Relaxed crystal structures

Na2O (Fm-3m), no spin, relaxed in r2SCAN:
{"group": "Fm-3m", "cell": {"a": 5.497}, "sites": [["Na", "8c", 0.25, 0.25, 0.25], ["O", "4a", 0, 0, 0]]}
